Relaxed structures from a DFT study of P substituting for Al at the Σ11 (113)[1-10] symmetric tilt grain boundary in L12 Al3Sc

They can include metastable forms and reference structures, such as a clean host or a free molecule. Learned potentials proposed many of the starting structures, and made any amorphous part.

A periodic cell (Al131PSc44), relaxed in r2SCAN with the first 24 atoms held:
176
Lattice="11.5587 0 0 -2.8897 9.5839 0 0 0 27.6791" pbc="T T T"
Al 4.335 4.705 0
Al 10.114 4.705 0
Sc 1.445 4.833 0
Sc 7.224 4.833 0
Al 0.033 9.565 0
Al 2.856 9.565 0
Al 5.812 9.565 0
Al 8.636 9.565 0
Al -0.01 2.573 1.354
Al 2.9 2.573 1.354
Al 5.769 2.573 1.354
Al 8.679 2.573 1.354
Al 1.445 7.404 1.386
Al 7.224 7.404 1.386
Sc -1.445 7.397 1.471
Sc 4.335 7.397 1.471
Sc -1.445 7.397 26.208
Sc 4.335 7.397 26.208
Al -0.01 2.573 26.325
Al 2.9 2.573 26.325
Al 5.769 2.573 26.325
Al 8.679 2.573 26.325
Al 1.445 7.404 26.293
Al 7.224 7.404 26.293
Sc 4.335 0.416 2.616
Sc 10.112 0.416 2.616
Al 1.445 0.468 2.559
Al 7.224 0.47 2.559
Al 0.008 5.193 2.554
Al 2.882 5.193 2.553
Al 5.787 5.193 2.553
Al 8.661 5.194 2.554
Sc 1.445 3.054 3.832
Al 4.335 3.057 3.808
Sc 7.224 3.055 3.836
Al 10.113 3.056 3.809
Al 0.002 7.851 3.853
Al 2.888 7.852 3.854
Al 5.781 7.851 3.852
Al 8.666 7.851 3.853
Sc -1.447 5.673 5.043
Al 1.445 5.677 5.05
Sc 4.337 5.672 5.04
Al -0.001 0.884 5.063
Al 2.888 0.885 5.064
Al 5.786 0.886 5.07
Al 8.663 0.885 5.07
Al 7.224 5.676 5.053
Al -0.004 3.508 6.297
Al 2.892 3.509 6.297
Al 5.781 3.505 6.306
Al 8.669 3.504 6.307
Al -1.446 8.287 6.312
Sc 1.444 8.295 6.308
Al 4.336 8.29 6.316
Sc 7.224 8.293 6.307
Sc 1.444 1.326 7.519
Al 4.339 1.334 7.52
Sc 7.225 1.327 7.55
Al 10.108 1.331 7.518
Al -0.005 6.119 7.533
Al 2.892 6.116 7.529
Al 5.782 6.114 7.538
Al 8.667 6.117 7.542
Sc 4.339 3.95 8.797
Al 7.226 3.935 8.809
Al 1.442 3.952 8.761
Sc 10.107 3.951 8.797
Al -0.009 8.741 8.78
Al 2.883 8.742 8.776
Al 5.791 8.734 8.778
Al 8.672 8.733 8.785
Al -0.004 1.778 9.906
Al 2.889 1.781 9.909
Al 5.775 1.767 10.025
Al 8.675 1.766 10.024
Sc 7.224 6.547 10.014
Al -1.452 6.594 10.036
Sc 1.444 6.572 9.997
Al 4.342 6.568 10.024
Al 0.003 4.465 11.216
Al 2.879 4.459 11.216
Sc 4.336 9.188 11.227
Al 5.775 4.384 11.31
Al 8.676 4.389 11.31
Al 7.23 9.142 11.287
Al 1.439 9.151 11.284
Sc -1.447 9.309 11.287
P 1.444 2.317 12.253
Sc 4.131 2.204 12.386
Sc 10.317 2.198 12.38
Al 7.226 2.178 12.504
Al -0.01 7.029 12.479
Al 2.882 7.032 12.489
Al 5.776 7.023 12.495
Al 8.687 7.018 12.486
Al 5.814 0.018 13.838
Al 8.63 0.025 13.838
Sc 1.447 4.666 13.762
Al -1.439 4.868 13.829
Al 4.327 4.863 13.837
Sc 7.221 4.755 13.853
Al 0.014 9.52 13.897
Al 8.656 9.528 13.897
Al 1.443 2.115 15.083
Al 0 6.972 15.187
Al 2.899 6.979 15.189
Al 5.759 7 15.197
Al 8.678 6.993 15.196
Sc 4.356 2.16 15.326
Al 7.22 2.18 15.259
Sc 10.086 2.17 15.322
Al 0.024 4.359 16.369
Al 2.87 4.362 16.37
Al 5.78 4.383 16.394
Al 8.66 4.384 16.396
Al 1.447 9.091 16.4
Al 7.22 9.102 16.406
Sc -1.443 9.155 16.451
Sc 4.331 9.16 16.46
Al -1.441 6.517 17.641
Al 4.33 6.517 17.648
Al 0.014 1.729 17.677
Al 2.876 1.726 17.679
Al 5.778 1.724 17.701
Al 8.665 1.725 17.701
Sc 1.447 6.511 17.67
Sc 7.221 6.52 17.67
Al 1.445 3.902 18.888
Sc 4.33 3.908 18.876
Al 7.222 3.906 18.891
Sc 10.117 3.911 18.872
Al 0.002 8.692 18.903
Al 2.887 8.691 18.91
Al 5.78 8.694 18.911
Al 8.665 8.696 18.904
Sc 1.446 1.293 20.141
Al 4.332 1.299 20.149
Sc 7.223 1.291 20.145
Al 10.116 1.301 20.149
Al -0.001 6.078 20.14
Al 2.891 6.078 20.142
Al 5.776 6.08 20.142
Al 8.67 6.079 20.141
Al -0.002 3.48 21.372
Al 2.891 3.479 21.373
Al 5.777 3.481 21.374
Al 8.67 3.481 21.373
Al -1.446 8.26 21.363
Sc 1.443 8.265 21.372
Al 4.334 8.259 21.367
Sc 7.224 8.266 21.372
Al 0.002 0.866 22.609
Al 2.888 0.866 22.608
Al 5.781 0.865 22.61
Al 8.667 0.866 22.61
Sc -1.445 5.651 22.636
Al 1.444 5.655 22.627
Sc 4.334 5.651 22.638
Al 7.224 5.656 22.628
Sc 1.445 3.041 23.843
Sc 7.224 3.042 23.844
Al 0.002 7.837 23.825
Al 2.888 7.836 23.826
Al 5.782 7.837 23.826
Al 8.666 7.836 23.826
Al 4.335 3.042 23.868
Al 10.113 3.043 23.869
Sc 4.335 0.408 25.062
Sc 10.114 0.409 25.063
Al 1.445 0.463 25.121
Al 7.224 0.464 25.121
Al 0.008 5.186 25.124
Al 2.881 5.187 25.125
Al 5.787 5.187 25.125
Al 8.66 5.188 25.125

A periodic cell (Al131PSc44), relaxed in r2SCAN with the first 24 atoms held:
176
Lattice="11.5587 0 0 -2.8897 9.5839 0 0 0 27.6791" pbc="T T T"
Al 4.335 4.705 0
Al 10.114 4.705 0
Sc 1.445 4.833 0
Sc 7.224 4.833 0
Al 0.033 9.565 0
Al 2.856 9.565 0
Al 5.812 9.565 0
Al 8.636 9.565 0
Al -0.01 2.573 1.354
Al 2.9 2.573 1.354
Al 5.769 2.573 1.354
Al 8.679 2.573 1.354
Al 1.445 7.404 1.386
Al 7.224 7.404 1.386
Sc -1.445 7.397 1.471
Sc 4.335 7.397 1.471
Sc -1.445 7.397 26.208
Sc 4.335 7.397 26.208
Al -0.01 2.573 26.325
Al 2.9 2.573 26.325
Al 5.769 2.573 26.325
Al 8.679 2.573 26.325
Al 1.445 7.404 26.293
Al 7.224 7.404 26.293
Sc 4.334 0.414 2.614
Sc 10.114 0.414 2.613
Al 1.446 0.469 2.555
Al 7.224 0.468 2.557
Al 0.009 5.192 2.553
Al 2.883 5.192 2.552
Al 5.787 5.191 2.553
Al 8.662 5.192 2.552
Sc 1.448 3.054 3.834
Al 4.336 3.056 3.809
Sc 7.224 3.054 3.836
Al 10.114 3.057 3.807
Al 0.007 7.848 3.848
Al 2.885 7.848 3.85
Al 5.781 7.847 3.846
Al 8.668 7.848 3.845
Sc -1.444 5.671 5.04
Al 1.447 5.675 5.049
Sc 4.336 5.669 5.041
Al 7.224 5.674 5.049
Al 0.004 0.886 5.059
Al 2.892 0.883 5.065
Al 5.779 0.882 5.065
Al 8.666 0.885 5.061
Al 0.001 3.506 6.296
Al 2.897 3.506 6.305
Al 5.777 3.508 6.308
Al 8.669 3.509 6.299
Al -1.438 8.284 6.3
Sc 1.446 8.291 6.309
Al 4.33 8.282 6.299
Sc 7.225 8.291 6.287
Sc 1.455 1.319 7.521
Al 4.337 1.322 7.538
Sc 7.217 1.32 7.522
Al 10.113 1.335 7.501
Al -0.004 6.115 7.538
Al 2.899 6.113 7.541
Al 5.784 6.113 7.545
Al 8.662 6.116 7.542
Al 5.777 8.739 8.704
Al 8.672 8.739 8.705
Al 1.452 3.941 8.781
Sc 4.337 3.937 8.808
Al 7.221 3.966 8.793
Sc 10.115 3.951 8.789
Al 0.002 8.723 8.787
Al 2.892 8.723 8.787
Al 0.023 1.787 9.906
Al 8.646 1.797 9.906
Al 2.885 1.732 9.998
Al 5.789 1.739 9.997
Al -1.449 6.544 10.045
Sc 1.442 6.543 10.012
Al 4.34 6.55 10.039
Sc 7.227 6.64 10.056
P 7.225 9.153 11.032
Sc -1.582 9.173 11.227
Sc 4.473 9.18 11.224
Al -0.015 4.373 11.302
Al 2.88 4.398 11.291
Al 5.803 4.399 11.29
Al 8.677 4.375 11.3
Al 1.443 9.124 11.287
Sc 10.118 1.971 12.259
Sc 4.337 2.191 12.376
Al 1.43 2.163 12.462
Al 7.246 2.167 12.465
Al -0.01 7.013 12.486
Al 2.893 7.023 12.485
Al 5.773 7 12.543
Al 8.69 6.981 12.543
Al 2.862 0.007 13.843
Al 5.803 0.006 13.844
Sc 1.446 4.742 13.843
Al -1.446 4.855 13.824
Al 4.335 4.882 13.834
Sc 7.222 4.739 13.853
Al -2.836 9.556 13.913
Al 5.721 9.553 13.911
Al 1.445 2.17 15.237
Al 7.211 2.162 15.238
Al -0.012 7.008 15.189
Al 2.894 7.008 15.191
Al 5.76 6.994 15.229
Al 8.685 6.995 15.228
Sc 4.329 2.192 15.315
Sc 10.105 2.167 15.27
Al -0.002 4.381 16.384
Al 2.878 4.392 16.397
Al 5.787 4.381 16.406
Al 8.663 4.374 16.396
Al 1.441 9.112 16.4
Al 7.222 9.113 16.42
Sc -1.44 9.165 16.476
Sc 4.324 9.162 16.476
Al -0.007 1.735 17.69
Al 2.882 1.735 17.696
Al 5.779 1.735 17.695
Al 8.67 1.733 17.691
Al -1.445 6.522 17.654
Sc 1.441 6.528 17.674
Al 4.33 6.525 17.66
Sc 7.224 6.521 17.685
Al 1.44 3.911 18.891
Sc 4.331 3.915 18.881
Al 7.223 3.908 18.894
Sc 10.112 3.916 18.885
Al 0.001 8.702 18.912
Al 2.882 8.702 18.913
Al 5.781 8.702 18.916
Al 8.662 8.703 18.915
Sc 1.442 1.299 20.147
Sc 7.223 1.299 20.146
Al -0.002 6.084 20.147
Al 2.888 6.085 20.148
Al 5.776 6.084 20.149
Al 8.669 6.084 20.149
Al 4.332 1.307 20.16
Al 10.112 1.306 20.155
Al -0.002 3.485 21.377
Al 2.888 3.485 21.377
Al 5.776 3.484 21.377
Al 8.669 3.483 21.378
Al -1.447 8.265 21.369
Sc 1.443 8.271 21.374
Al 4.333 8.265 21.37
Sc 7.223 8.271 21.377
Al 0.002 0.869 22.613
Al 2.886 0.87 22.613
Al 5.78 0.87 22.613
Al 8.665 0.87 22.612
Sc -1.446 5.654 22.64
Al 1.444 5.659 22.631
Sc 4.333 5.654 22.64
Al 7.223 5.66 22.632
Sc 1.444 3.044 23.845
Sc 7.223 3.044 23.846
Al 0.002 7.84 23.827
Al 2.886 7.839 23.828
Al 5.781 7.84 23.828
Al 8.666 7.839 23.828
Al 4.333 3.044 23.87
Al 10.113 3.045 23.87
Sc 4.334 0.409 25.064
Sc 10.113 0.409 25.064
Al 1.444 0.464 25.123
Al 7.224 0.465 25.123
Al 0.007 5.187 25.126
Al 2.88 5.188 25.127
Al 5.787 5.187 25.126
Al 8.66 5.188 25.127

A periodic cell (Al131PSc44), relaxed in r2SCAN with the first 24 atoms held:
176
Lattice="11.5587 0 0 -2.8897 9.5839 0 0 0 27.6791" pbc="T T T"
Al 4.335 4.705 0
Al 10.114 4.705 0
Sc 1.445 4.833 0
Sc 7.224 4.833 0
Al 0.033 9.565 0
Al 2.856 9.565 0
Al 5.812 9.565 0
Al 8.636 9.565 0
Al -0.01 2.573 1.354
Al 2.9 2.573 1.354
Al 5.769 2.573 1.354
Al 8.679 2.573 1.354
Al 1.445 7.404 1.386
Al 7.224 7.404 1.386
Sc -1.445 7.397 1.471
Sc 4.335 7.397 1.471
Sc -1.445 7.397 26.208
Sc 4.335 7.397 26.208
Al -0.01 2.573 26.325
Al 2.9 2.573 26.325
Al 5.769 2.573 26.325
Al 8.679 2.573 26.325
Al 1.445 7.404 26.293
Al 7.224 7.404 26.293
Sc 4.339 0.41 2.615
Sc 10.114 0.412 2.619
Al 1.447 0.465 2.554
Al 7.227 0.464 2.565
Al 0.011 5.188 2.554
Al 2.887 5.187 2.554
Al 5.79 5.187 2.557
Al 8.665 5.188 2.555
Sc 1.448 3.044 3.835
Al 4.341 3.042 3.817
Sc 7.229 3.044 3.84
Al 10.117 3.047 3.814
Al 0.008 7.841 3.85
Al 2.895 7.84 3.856
Al 5.785 7.843 3.858
Al 8.668 7.842 3.856
Sc -1.434 5.655 5.043
Sc 4.347 5.653 5.044
Al 0.005 0.872 5.07
Al 2.892 0.868 5.063
Al 5.795 0.869 5.079
Al 8.658 0.876 5.093
Al 1.459 5.656 5.051
Al 7.232 5.658 5.063
Al 0.011 3.485 6.304
Al 2.911 3.482 6.308
Al 5.789 3.48 6.314
Al 8.677 3.481 6.315
Al -1.437 8.265 6.308
Sc 1.454 8.266 6.303
Al 4.344 8.272 6.32
Sc 7.229 8.278 6.31
Sc 1.455 1.297 7.528
Al 4.312 1.283 7.487
Al 10.116 1.314 7.531
Al 0.015 6.083 7.533
Al 2.926 6.065 7.544
Al 5.782 6.089 7.548
Al 8.686 6.095 7.535
Sc 7.179 1.319 7.642
Al 1.484 3.912 8.783
Sc 10.142 3.926 8.803
Al 7.284 3.967 8.793
Al 2.879 8.65 8.751
Al 0.014 8.694 8.766
Al 5.788 8.715 8.777
Al 8.671 8.711 8.768
Sc 4.421 3.83 8.85
Al 0.037 1.742 9.984
Al 2.853 1.703 9.964
P 5.837 1.75 9.95
Al 8.741 1.772 10.014
Al -1.423 6.53 10.033
Sc 1.468 6.519 10
Al 4.358 6.536 10.028
Sc 7.245 6.55 10.006
Sc -1.434 9.166 11.22
Sc 4.286 9.274 11.173
Al 0.06 4.391 11.281
Al 2.939 4.379 11.289
Al 8.699 4.405 11.301
Al 5.84 4.477 11.325
Al 1.417 9.046 11.293
Al 7.231 9.13 11.283
Sc 4.506 2.143 12.199
Sc 10.202 2.2 12.371
Al 1.556 2.173 12.477
Al 7.355 2.215 12.545
Al 0.003 6.998 12.486
Al 2.935 7.009 12.468
Al 8.691 7.019 12.487
Al 5.765 7.06 12.474
Al 0.048 0.023 13.838
Al 2.876 0.022 13.819
Al 5.822 0.043 13.818
Al 8.648 0.02 13.833
Sc 1.454 4.756 13.834
Al -1.436 4.888 13.841
Al 4.344 4.899 13.823
Sc 7.233 4.777 13.851
Al 1.385 2.197 15.229
Al -0.02 7.013 15.19
Al 2.89 7.033 15.174
Al 5.761 7.029 15.186
Al 8.676 7.03 15.191
Sc 4.281 2.209 15.255
Al 7.173 2.216 15.269
Sc 10.055 2.203 15.299
Al -0.012 4.404 16.386
Al 2.866 4.411 16.381
Al 5.76 4.409 16.382
Al 8.645 4.416 16.399
Al 1.431 9.141 16.378
Al 7.213 9.135 16.392
Sc -1.45 9.186 16.448
Sc 4.322 9.19 16.441
Al -1.456 6.551 17.648
Al 4.32 6.553 17.638
Al -0.021 1.753 17.68
Al 2.873 1.759 17.677
Al 5.75 1.755 17.676
Al 8.645 1.756 17.692
Sc 1.436 6.552 17.662
Sc 7.211 6.552 17.667
Al 1.429 3.932 18.88
Sc 4.317 3.941 18.873
Al 7.206 3.931 18.881
Sc 10.099 3.937 18.878
Al -0.006 8.726 18.898
Al 2.874 8.726 18.897
Al 5.77 8.725 18.899
Al 8.655 8.724 18.901
Sc 1.433 1.319 20.136
Al 4.321 1.326 20.144
Sc 7.21 1.319 20.138
Al 10.1 1.323 20.15
Al -0.012 6.106 20.137
Al 2.878 6.105 20.137
Al 5.766 6.105 20.137
Al 8.659 6.105 20.14
Al -0.01 3.5 21.37
Al 2.88 3.501 21.37
Al 5.767 3.501 21.369
Al 8.66 3.5 21.371
Al -1.453 8.281 21.36
Sc 1.436 8.289 21.367
Al 4.325 8.281 21.36
Sc 7.214 8.287 21.368
Al -0.004 0.881 22.607
Al 2.88 0.881 22.605
Al 5.775 0.881 22.606
Al 8.659 0.881 22.607
Sc -1.452 5.666 22.634
Al 1.437 5.672 22.625
Sc 4.327 5.667 22.633
Al 7.217 5.672 22.626
Sc 1.44 3.052 23.842
Sc 7.218 3.052 23.842
Al -0.002 7.848 23.823
Al 2.883 7.848 23.824
Al 5.777 7.849 23.823
Al 8.662 7.848 23.824
Al 4.329 3.054 23.866
Al 10.109 3.053 23.866
Sc 4.331 0.414 25.061
Sc 10.11 0.413 25.062
Al 1.442 0.469 25.12
Al 7.221 0.468 25.119
Al 0.005 5.192 25.122
Al 2.878 5.193 25.123
Al 5.784 5.191 25.122
Al 8.657 5.193 25.124

A periodic cell (Al131PSc44), relaxed in r2SCAN with the first 24 atoms held:
176
Lattice="11.5587 0 0 -2.8897 9.5839 0 0 0 27.6791" pbc="T T T"
Al 4.335 4.705 0
Al 10.114 4.705 0
Sc 1.445 4.833 0
Sc 7.224 4.833 0
Al 0.033 9.565 0
Al 2.856 9.565 0
Al 5.812 9.565 0
Al 8.636 9.565 0
Al -0.01 2.573 1.354
Al 2.9 2.573 1.354
Al 5.769 2.573 1.354
Al 8.679 2.573 1.354
Al 1.445 7.404 1.386
Al 7.224 7.404 1.386
Sc -1.445 7.397 1.471
Sc 4.335 7.397 1.471
Sc -1.445 7.397 26.208
Sc 4.335 7.397 26.208
Al -0.01 2.573 26.325
Al 2.9 2.573 26.325
Al 5.769 2.573 26.325
Al 8.679 2.573 26.325
Al 1.445 7.404 26.293
Al 7.224 7.404 26.293
Sc 4.334 0.416 2.613
Sc 10.114 0.417 2.615
Al 1.445 0.47 2.558
Al 7.224 0.47 2.558
Al 0.008 5.193 2.552
Al 2.883 5.193 2.55
Al 5.788 5.193 2.551
Al 8.663 5.194 2.551
Sc 1.446 3.056 3.834
Al 4.335 3.057 3.805
Sc 7.225 3.056 3.833
Al 10.115 3.058 3.809
Al 0.002 7.854 3.852
Al 2.888 7.855 3.852
Al 5.781 7.855 3.851
Al 8.667 7.854 3.851
Sc -1.444 5.673 5.039
Al 1.444 5.681 5.047
Sc 4.335 5.672 5.034
Al 7.226 5.68 5.046
Al 0.003 0.888 5.066
Al 2.885 0.886 5.067
Al 5.784 0.887 5.065
Al 8.666 0.888 5.066
Al -0.001 3.507 6.3
Al 2.89 3.509 6.299
Al 5.779 3.509 6.298
Al 8.673 3.508 6.299
Al -1.444 8.292 6.311
Sc 1.445 8.301 6.306
Al 4.335 8.294 6.308
Sc 7.225 8.299 6.302
Sc 1.445 1.329 7.535
Al 4.334 1.337 7.529
Sc 7.225 1.333 7.531
Al 10.114 1.337 7.521
Al -0.001 6.117 7.533
Al 2.89 6.122 7.525
Al 5.779 6.121 7.523
Al 8.67 6.116 7.532
Al 1.447 3.948 8.791
Al 7.223 3.948 8.79
Sc 4.335 3.954 8.769
Sc 10.114 3.951 8.795
Al 0.007 8.743 8.775
Al 2.886 8.746 8.768
Al 5.783 8.742 8.763
Al 8.665 8.739 8.773
Al 0.01 1.78 9.987
Al 2.893 1.782 9.996
Al 5.772 1.78 9.993
Al 8.666 1.779 9.986
Al -1.443 6.564 10.034
Sc 1.442 6.579 9.995
Al 4.333 6.576 10.016
Sc 7.227 6.571 9.993
Al 2.877 4.437 11.226
Al 5.788 4.436 11.228
Sc -1.444 9.207 11.219
Sc 4.334 9.218 11.211
Al 0.014 4.434 11.29
Al 8.659 4.433 11.292
Al 7.224 9.15 11.286
Al 1.446 9.173 11.308
Al 1.447 2.218 12.434
Al 7.226 2.228 12.438
Sc 10.121 2.229 12.366
Sc 4.329 2.326 12.433
Al -0.012 7.03 12.482
Al 8.685 7.025 12.48
Al 2.887 7.08 12.48
Al 5.777 7.076 12.477
Al 0.034 0.03 13.826
Al 2.858 0.022 13.825
Al 5.818 0.059 13.821
Al 8.622 0.066 13.822
Sc 1.597 4.758 13.843
Sc 7.07 4.772 13.845
Al -1.444 4.881 13.838
P 4.331 4.496 14.299
Al 1.431 2.157 15.216
Al 7.23 2.168 15.226
Al -0.01 6.988 15.179
Al 2.914 7.014 15.164
Al 5.748 7.022 15.161
Al 8.68 6.993 15.178
Sc 10.111 2.189 15.307
Sc 4.328 2.128 15.368
Al 0.021 4.384 16.369
Al 8.645 4.387 16.369
Al 1.445 9.084 16.404
Al 7.219 9.106 16.38
Sc -1.444 9.16 16.45
Sc 4.33 9.152 16.443
Al 2.886 4.341 16.457
Al 5.777 4.341 16.456
Al -1.446 6.522 17.632
Al 4.332 6.51 17.647
Al 0 1.727 17.685
Al 2.873 1.719 17.717
Al 5.789 1.717 17.715
Al 8.666 1.725 17.686
Sc 1.454 6.511 17.658
Sc 7.212 6.513 17.651
Al 1.437 3.904 18.915
Sc 4.332 3.899 18.92
Al 7.228 3.905 18.909
Sc 10.113 3.913 18.868
Al -0.001 8.684 18.906
Al 2.889 8.682 18.91
Al 5.782 8.691 18.899
Al 8.66 8.693 18.896
Sc 1.44 1.288 20.146
Sc 7.226 1.288 20.148
Al 10.112 1.299 20.149
Al -0.005 6.08 20.138
Al 2.89 6.079 20.145
Al 5.778 6.08 20.142
Al 8.669 6.081 20.136
Al 4.333 1.289 20.167
Al -0.005 3.478 21.375
Al 2.886 3.474 21.388
Al 5.781 3.475 21.386
Al 8.672 3.479 21.374
Al -1.447 8.256 21.363
Sc 1.443 8.261 21.375
Al 4.335 8.255 21.365
Sc 7.223 8.266 21.369
Al 0.001 0.863 22.61
Al 2.886 0.862 22.614
Al 5.782 0.861 22.614
Al 8.668 0.864 22.61
Sc 4.334 5.647 22.639
Sc -1.447 5.65 22.637
Al 1.442 5.653 22.629
Al 7.225 5.655 22.628
Sc 1.443 3.041 23.846
Sc 7.225 3.04 23.845
Al 0.001 7.836 23.827
Al 2.887 7.833 23.827
Al 5.782 7.835 23.825
Al 8.665 7.835 23.826
Al 4.334 3.04 23.874
Al 10.113 3.042 23.87
Sc 4.334 0.406 25.066
Sc 10.114 0.407 25.063
Al 1.444 0.461 25.122
Al 7.224 0.462 25.122
Al 0.007 5.186 25.126
Al 2.88 5.187 25.128
Al 5.788 5.185 25.127
Al 8.661 5.187 25.126

A periodic cell (Al131PSc44), relaxed in r2SCAN with the first 24 atoms held:
176
Lattice="11.5587 0 0 -2.8897 9.5839 0 0 0 27.6791" pbc="T T T"
Al 4.335 4.705 0
Al 10.114 4.705 0
Sc 1.445 4.833 0
Sc 7.224 4.833 0
Al 0.033 9.565 0
Al 2.856 9.565 0
Al 5.812 9.565 0
Al 8.636 9.565 0
Al -0.01 2.573 1.354
Al 2.9 2.573 1.354
Al 5.769 2.573 1.354
Al 8.679 2.573 1.354
Al 1.445 7.404 1.386
Al 7.224 7.404 1.386
Sc -1.445 7.397 1.471
Sc 4.335 7.397 1.471
Sc -1.445 7.397 26.208
Sc 4.335 7.397 26.208
Al -0.01 2.573 26.325
Al 2.9 2.573 26.325
Al 5.769 2.573 26.325
Al 8.679 2.573 26.325
Al 1.445 7.404 26.293
Al 7.224 7.404 26.293
Sc 4.338 0.411 2.618
Sc 10.119 0.409 2.618
Al 1.45 0.464 2.56
Al 7.228 0.464 2.559
Al 0.013 5.188 2.553
Al 2.888 5.188 2.556
Al 5.793 5.188 2.554
Al 8.667 5.188 2.554
Sc 1.454 3.045 3.838
Al 4.343 3.047 3.814
Sc 7.233 3.044 3.835
Al 10.124 3.047 3.806
Al 0.009 7.84 3.852
Al 2.893 7.84 3.854
Al 5.79 7.838 3.855
Al 8.674 7.839 3.856
Sc -1.431 5.655 5.042
Sc 4.347 5.654 5.044
Al 0.017 0.869 5.074
Al 2.898 0.874 5.073
Al 5.791 0.872 5.069
Al 8.679 0.868 5.067
Al 1.458 5.66 5.054
Al 7.235 5.656 5.059
Al 0.02 3.487 6.307
Al 2.919 3.49 6.323
Al 5.788 3.484 6.309
Al 8.691 3.482 6.298
Al -1.435 8.265 6.319
Sc 1.452 8.274 6.304
Al 4.346 8.258 6.317
Sc 7.236 8.268 6.31
Sc 1.469 1.303 7.542
Al 4.354 1.319 7.524
Sc 7.248 1.294 7.527
Al 10.137 1.299 7.532
Al 0.012 6.089 7.536
Al 2.904 6.082 7.538
Al 5.793 6.082 7.544
Al 8.681 6.086 7.547
Al 7.281 3.882 8.744
Al 1.476 3.923 8.787
Sc 10.138 3.913 8.797
Al 0.021 8.715 8.774
Al 2.899 8.701 8.762
Al 5.808 8.694 8.774
Al 8.672 8.687 8.783
Sc 4.409 3.935 8.889
Al 5.835 1.682 9.945
Al 0.042 1.74 9.985
Al 8.706 1.727 9.986
Al 2.927 1.753 10.003
Al -1.442 6.53 10.03
Sc 1.45 6.547 10.005
Al 4.305 6.571 10.017
Sc 7.177 6.44 10.061
P 5.866 4.389 11.231
Sc -1.431 9.175 11.22
Sc 4.351 9.165 11.216
Al 0.032 4.401 11.28
Al 2.84 4.427 11.296
Al 8.725 4.359 11.283
Al 1.46 9.149 11.301
Al 7.245 9.107 11.27
Sc 4.495 2.341 12.3
Sc 10.189 2.185 12.364
Al 7.355 2.12 12.464
Al 1.539 2.188 12.47
Al -0.011 7.029 12.487
Al 2.893 7.028 12.497
Al 8.678 7 12.483
Al 5.749 7.056 12.518
Sc 7.151 4.747 13.73
Al 0.045 0.018 13.836
Al 2.875 0.05 13.82
Al 5.805 0.042 13.825
Al 8.647 0.013 13.838
Sc 1.422 4.774 13.842
Al 10.084 4.877 13.844
Al 4.276 4.94 13.919
Al 1.386 2.202 15.23
Al 7.167 2.212 15.212
Al -0.04 7.019 15.19
Al 2.862 7.042 15.201
Al 5.746 7.015 15.203
Al 8.646 7.02 15.181
Sc 4.278 2.233 15.279
Sc 10.063 2.19 15.304
Al -0.028 4.409 16.387
Al 2.846 4.424 16.399
Al 5.761 4.413 16.387
Al 8.62 4.413 16.365
Al 7.201 9.134 16.402
Sc -1.465 9.188 16.447
Al 1.417 9.15 16.382
Sc 4.311 9.198 16.448
Al -1.473 6.55 17.64
Al 4.307 6.554 17.65
Al -0.028 1.756 17.685
Al 2.859 1.764 17.684
Al 5.747 1.765 17.674
Al 8.635 1.761 17.687
Sc 1.415 6.559 17.673
Sc 7.201 6.555 17.673
Al 1.417 3.936 18.888
Sc 4.309 3.943 18.882
Al 7.197 3.936 18.88
Sc 10.086 3.94 18.874
Al -0.02 8.73 18.902
Al 2.865 8.73 18.903
Al 5.759 8.727 18.904
Al 8.646 8.726 18.905
Sc 1.425 1.321 20.139
Al 4.313 1.328 20.148
Sc 7.203 1.323 20.137
Al 10.092 1.326 20.148
Al -0.024 6.108 20.14
Al 2.869 6.108 20.142
Al 5.756 6.108 20.141
Al 8.65 6.106 20.139
Al -0.018 3.502 21.371
Al 2.874 3.502 21.374
Al 5.761 3.502 21.372
Al 8.654 3.5 21.372
Al -1.461 8.283 21.362
Sc 1.428 8.29 21.37
Al 4.317 8.283 21.362
Sc 7.208 8.288 21.371
Al -0.01 0.883 22.608
Al 2.874 0.883 22.608
Al 5.77 0.882 22.608
Al 8.653 0.882 22.607
Sc -1.459 5.668 22.635
Al 1.431 5.673 22.627
Sc 4.321 5.668 22.637
Al 7.211 5.672 22.627
Sc 1.436 3.053 23.843
Sc 7.215 3.052 23.843
Al -0.006 7.85 23.824
Al 2.879 7.849 23.826
Al 5.773 7.85 23.824
Al 8.659 7.849 23.825
Al 4.325 3.054 23.869
Al 10.105 3.054 23.866
Sc 4.329 0.414 25.062
Sc 10.108 0.414 25.062
Al 1.44 0.469 25.12
Al 7.219 0.468 25.119
Al 0.003 5.191 25.123
Al 2.876 5.193 25.125
Al 5.782 5.191 25.124
Al 8.655 5.193 25.125
